Relaxed structures: Pnnm Pd2B(010) on Pnma SrCaSi(100)

3 cells of Pd2B(010) on 1 of SrCaSi(100), with [100] along [010]; the film is strained by +4.5% and −3.2% in the plane and −1.3% along its normal. The learned potential PET-MAD placed the film on the substrate, for up to three pairs of terminations. DFT then relaxed up to 6 Å on each side of the interface, with the rest of the substrate held and the rest of the film rigid, and the same atoms of each slab alone.

The interface (15 B, 12 Ca, 30 Pd, 12 Si and 12 Sr atoms), relaxed in r2SCAN+rVV10:
81
Lattice="4.911 0 0 0 9.1053 0 0 0 50.4" pbc="T T F"
Sr 1.228 7.402 7.306
Ca 1.222 3.647 7.938
Si 3.684 5.574 8.55
Si 1.226 0.948 9.127
Ca 3.684 8.548 9.702
Sr 3.685 2.92 10.659
Sr 1.229 6.197 11.033
Ca 1.227 0.663 12.113
Si 3.683 8.139 12.748
Si 1.228 3.587 13.02
Ca 3.683 5.227 13.709
Sr 3.683 1.633 14.728
Sr 1.228 7.472 15.074
Ca 1.228 3.878 16.093
Si 3.683 5.519 16.781
Si 1.228 0.966 17.053
Ca 3.683 8.431 17.742
Sr 3.683 2.92 18.761
Sr 1.228 6.186 19.107
Ca 1.228 0.674 20.126
Si 3.683 8.139 20.814
Si 1.228 3.587 21.087
Ca 3.683 5.227 21.775
Sr 3.683 1.633 22.794
Sr 1.228 7.472 23.14
Ca 1.228 3.878 24.159
Si 3.683 5.519 24.847
Si 1.228 0.966 25.12
Ca 3.671 8.407 25.74
Sr 3.732 2.974 26.871
Sr 1.271 6.186 27.365
Ca 1.247 0.601 28.11
Si 3.594 8.094 28.693
Si 1.312 3.53 28.942
Pd 1.95 8.083 30.717
Pd 1.83 4.92 30.831
Ca 4.272 6.158 30.843
Pd 1.797 2.218 30.863
Sr 4.217 1.035 30.957
B 1.755 6.6 32.21
B 1.763 0.441 32.265
B 1.81 3.574 32.409
Pd 0.683 8.072 33.216
Pd 0.881 1.998 33.418
Pd 0.805 5.094 33.365
Pd 3.137 6.58 33.93
Pd 3.119 0.469 34.006
Pd 3.178 3.544 34.044
B 4.276 1.991 34.936
B 4.267 5.086 34.938
B 4.251 8.071 34.91
Pd 0.574 0.468 35.731
Pd 0.565 3.543 35.744
Pd 0.585 6.591 35.73
Pd 3.043 2.016 36.673
Pd 3.047 5.06 36.678
Pd 3.062 8.084 36.694
B 1.828 0.501 37.458
B 1.828 3.536 37.458
B 1.828 6.571 37.458
Pd 0.599 2.017 38.222
Pd 0.599 5.052 38.222
Pd 0.599 8.087 38.222
Pd 3.064 0.501 39.221
Pd 3.064 3.536 39.221
Pd 3.064 6.571 39.221
B 4.281 2.019 40.002
B 4.281 5.054 40.002
B 4.281 8.089 40.002
Pd 0.63 0.501 40.688
Pd 0.63 3.536 40.688
Pd 0.63 6.571 40.688
Pd 3.115 2.018 41.813
Pd 3.115 5.053 41.813
Pd 3.115 8.088 41.813
B 1.868 0.5 42.508
B 1.868 3.535 42.508
B 1.868 6.57 42.508
Pd 0.652 2.017 43.105
Pd 0.652 5.052 43.105
Pd 0.652 8.087 43.105

The strained slab of Pnnm Pd2B(010) alone (15 B and 30 Pd atoms), relaxed in r2SCAN+rVV10:
45
Lattice="4.911 0 0 0 9.1053 0 0 0 25.6" pbc="T T F"
Pd 3.032 2.042 7.194
Pd 3.032 5.077 7.195
Pd 3.032 8.112 7.195
B 1.796 0.525 7.759
B 1.796 3.56 7.759
B 1.796 6.595 7.758
Pd 0.569 2.042 8.469
Pd 0.569 5.077 8.469
Pd 0.569 8.113 8.47
Pd 3.056 0.525 9.565
Pd 3.055 3.56 9.565
Pd 3.055 6.595 9.565
B 4.294 2.042 10.275
B 4.294 5.078 10.275
B 4.294 8.113 10.275
Pd 0.619 0.525 11.029
Pd 0.619 3.56 11.029
Pd 0.619 6.595 11.029
Pd 3.078 2.043 12.047
Pd 3.078 5.078 12.047
Pd 3.078 8.114 12.047
B 1.845 0.526 12.788
B 1.845 3.561 12.788
B 1.845 6.596 12.788
Pd 0.615 2.042 13.553
Pd 0.615 5.077 13.553
Pd 0.615 8.112 13.553
Pd 3.081 0.525 14.552
Pd 3.081 3.561 14.552
Pd 3.081 6.596 14.552
B 4.298 2.043 15.332
B 4.298 5.078 15.332
B 4.298 8.114 15.332
Pd 0.647 0.526 16.019
Pd 0.647 3.561 16.019
Pd 0.647 6.596 16.019
Pd 3.131 2.042 17.144
Pd 3.131 5.078 17.144
Pd 3.131 8.113 17.144
B 1.884 0.525 17.839
B 1.884 3.56 17.839
B 1.884 6.595 17.839
Pd 0.669 2.042 18.435
Pd 0.669 5.077 18.435
Pd 0.669 8.112 18.435
